Relaxed structures: Pnma SnS(100) on P-3m1 ThCu2P2(0001)

3 cells of SnS(100) on 4 of ThCu2P2(0001), with [010] along [11-20]; the film is strained by +4.3% and +0.9% in the plane and −1.8% along its normal. The learned potential PET-MAD placed the film on the substrate, for up to three pairs of terminations. DFT then relaxed up to 6 Å on each side of the interface, with the rest of the substrate held and the rest of the film rigid, and the same atoms of each slab alone.

The interface (32 Cu, 32 P, 24 S, 24 Sn and 16 Th atoms), relaxed in r2SCAN+rVV10:
128
Lattice="3.9978 0 0 0 13.8489 0 0 0 60.48" pbc="T T F"
Cu 1.995 1.153 7.433
Cu 3.994 4.615 7.433
Cu 1.995 8.077 7.433
Cu 3.994 11.539 7.433
P 3.994 2.308 7.652
P 1.995 5.77 7.652
P 3.994 9.232 7.652
P 1.995 12.694 7.652
Th 3.993 0 9.439
Th 1.994 3.462 9.439
Th 3.993 6.924 9.439
Th 1.994 10.386 9.439
P 1.997 1.154 11.167
P 3.996 4.616 11.167
P 1.997 8.079 11.167
P 3.996 11.541 11.167
Cu 0 2.308 11.807
Cu 1.999 5.77 11.807
Cu 0 9.233 11.807
Cu 1.999 12.695 11.807
Cu 1.999 1.154 13.565
Cu 0 4.616 13.565
Cu 1.999 8.079 13.565
Cu 0 11.541 13.565
P 0 2.308 14.181
P 1.999 5.77 14.181
P 0 9.233 14.181
P 1.999 12.695 14.181
Th 0 0 15.924
Th 1.999 3.462 15.924
Th 0 6.925 15.924
Th 1.999 10.387 15.924
P 1.999 1.154 17.666
P 0 4.616 17.666
P 1.999 8.079 17.666
P 0 11.541 17.666
Cu 0 2.308 18.282
Cu 1.999 5.77 18.282
Cu 0 9.233 18.282
Cu 1.999 12.695 18.282
Cu 1.999 1.154 20.041
Cu 0 4.616 20.041
Cu 1.999 8.079 20.041
Cu 0 11.541 20.041
P 0 2.308 20.657
P 1.999 5.77 20.657
P 0 9.233 20.657
P 1.999 12.695 20.657
Th 0 0 22.399
Th 1.999 3.462 22.399
Th 0 6.925 22.399
Th 1.999 10.387 22.399
P 1.999 1.154 24.141
P 0 4.616 24.141
P 1.999 8.079 24.141
P 0 11.541 24.141
Cu 0 2.308 24.757
Cu 1.999 5.77 24.757
Cu 0 9.233 24.757
Cu 1.999 12.695 24.757
Cu 1.995 1.413 26.514
Cu 3.994 4.865 26.501
Cu 1.995 8.334 26.504
Cu 3.995 11.801 26.519
P 3.994 2.558 27.119
P 1.994 6.014 27.101
P 3.994 9.481 27.11
P 1.995 12.944 27.126
Th 3.993 7.142 28.849
Th 3.994 0.261 28.861
Th 1.994 3.723 28.879
Th 1.995 10.604 28.862
P 1.994 1.405 30.65
P 3.992 4.878 30.611
P 1.993 8.302 30.573
P 3.994 11.75 30.667
Cu 1.996 12.939 30.942
Cu 3.993 2.583 31.043
Cu 3.992 9.414 31.058
Cu 1.993 6.007 31.168
Sn 3.979 8.151 33.469
Sn 3.972 2.71 33.63
S 1.98 6.374 33.593
Sn 3.97 12.483 33.732
S 1.972 10.758 34.039
S 1.972 1.16 34.268
S 3.972 3.889 35.905
S 3.972 8.4 36.082
Sn 1.974 5.626 36.162
S 3.97 12.867 36.433
Sn 1.972 10.109 36.557
Sn 1.971 0.688 36.847
Sn 3.972 2.116 39.171
Sn 3.972 6.732 39.171
Sn 3.972 11.348 39.171
S 1.97 3.812 39.527
S 1.97 8.428 39.527
S 1.97 13.044 39.527
S 3.967 1.5 41.744
S 3.967 6.116 41.744
S 3.967 10.732 41.744
Sn 1.968 4.42 42.1
Sn 1.968 9.036 42.1
Sn 1.968 13.652 42.1
Sn 3.963 3.151 44.65
Sn 3.963 7.768 44.65
Sn 3.963 12.384 44.65
S 1.966 1.457 45.013
S 1.966 6.073 45.013
S 1.966 10.69 45.013
S 3.967 3.764 47.221
S 3.967 8.381 47.221
S 3.967 12.997 47.221
Sn 1.968 0.843 47.584
Sn 1.968 5.459 47.584
Sn 1.968 10.075 47.584
Sn 3.963 2.085 50.175
Sn 3.963 6.701 50.175
Sn 3.963 11.317 50.175
S 1.962 3.796 50.524
S 1.962 8.412 50.524
S 1.962 13.029 50.524
S 3.963 1.477 52.71
S 3.963 6.093 52.71
S 3.963 10.709 52.71
Sn 1.963 4.375 53.063
Sn 1.963 8.991 53.063
Sn 1.963 13.607 53.063

The strained slab of Pnma SnS(100) alone (24 S and 24 Sn atoms), relaxed in r2SCAN+rVV10:
48
Lattice="3.9978 0 0 0 13.8489 0 0 0 33.6" pbc="T T F"
Sn 3.954 3.133 7.125
Sn 3.955 7.751 7.124
Sn 3.955 12.366 7.123
S 1.955 1.421 7.471
S 1.956 6.039 7.473
S 1.956 10.654 7.472
S 3.955 3.718 9.653
S 3.955 8.333 9.653
S 3.955 12.951 9.652
Sn 1.956 0.818 10.012
Sn 1.956 5.433 10.013
Sn 1.956 10.049 10.012
Sn 3.959 2.065 12.6
Sn 3.959 6.682 12.6
Sn 3.959 11.298 12.6
S 1.956 3.761 12.956
S 1.956 8.377 12.956
S 1.956 12.994 12.956
S 3.954 1.449 15.173
S 3.954 6.066 15.173
S 3.954 10.682 15.173
Sn 1.955 4.369 15.529
Sn 1.955 8.986 15.529
Sn 1.955 13.602 15.529
Sn 3.95 3.101 18.078
Sn 3.95 7.717 18.078
Sn 3.95 12.334 18.078
S 1.953 1.407 18.442
S 1.953 6.023 18.442
S 1.953 10.639 18.442
S 3.954 3.714 20.65
S 3.954 8.331 20.65
S 3.954 12.947 20.65
Sn 1.955 0.792 21.013
Sn 1.955 5.409 21.013
Sn 1.955 10.025 21.013
Sn 3.95 2.034 23.604
Sn 3.95 6.651 23.604
Sn 3.95 11.267 23.604
S 1.949 3.746 23.953
S 1.949 8.362 23.953
S 1.949 12.978 23.953
S 3.95 1.426 26.139
S 3.95 6.043 26.139
S 3.95 10.659 26.139
Sn 1.95 4.325 26.491
Sn 1.95 8.941 26.491
Sn 1.95 13.557 26.491
